Relaxed surfaces of B2C3N6 (R-3c)

Miller indices refer to the conventional cell with roughly a = 8.2 Å, c = 19.8 Å. A slab's termination, or an adsorbate's site, needn't be the most stable one. Unless it was free, the lattice is the bulk crystal's, which may come from another functional.

A (0001) slab (8 B, 12 C and 24 N atoms), relaxed in r2SCAN:
44
Lattice="8.2631 0 0 -4.1316 7.1561 0 0 0 22.5465" pbc="T T F"
N -0.605 3.476 6.637
B 0 4.771 6.633
N 1.423 4.894 6.637
N -0.818 5.942 6.637
N 3.35 1.192 6.745
N 5.555 2.305 6.745
B 4.132 2.385 6.748
C -1.708 2.979 6.693
N 3.489 3.659 6.745
C 2.405 4.187 6.693
C -0.698 7.146 6.693
B 0 0 9.648
N 6.839 0.1 9.656
N 0.799 1.184 9.656
N 4.757 5.872 9.656
C 0.694 2.384 9.758
C -2.414 5.363 9.758
C 1.72 6.565 9.758
N 0.795 3.585 9.86
N -1.425 4.676 9.86
B 0 4.771 9.868
N 0.63 6.052 9.86
N 3.502 1.104 12.687
B 4.132 2.385 12.679
N 5.556 2.481 12.687
N 3.337 3.571 12.687
C 2.412 0.591 12.789
C 6.545 1.793 12.789
C 3.438 4.772 12.789
B 0 0 12.898
N -0.626 1.284 12.89
N 3.333 5.972 12.89
N -2.707 7.056 12.89
N 0.643 3.498 15.802
B 0 4.771 15.798
N -1.424 4.851 15.802
N 0.781 5.964 15.802
C 4.829 0.011 15.853
N 4.95 1.214 15.909
N 2.708 2.262 15.909
B 4.132 2.385 15.913
C 1.726 2.969 15.853
N 4.736 3.68 15.909
C 5.839 4.177 15.853
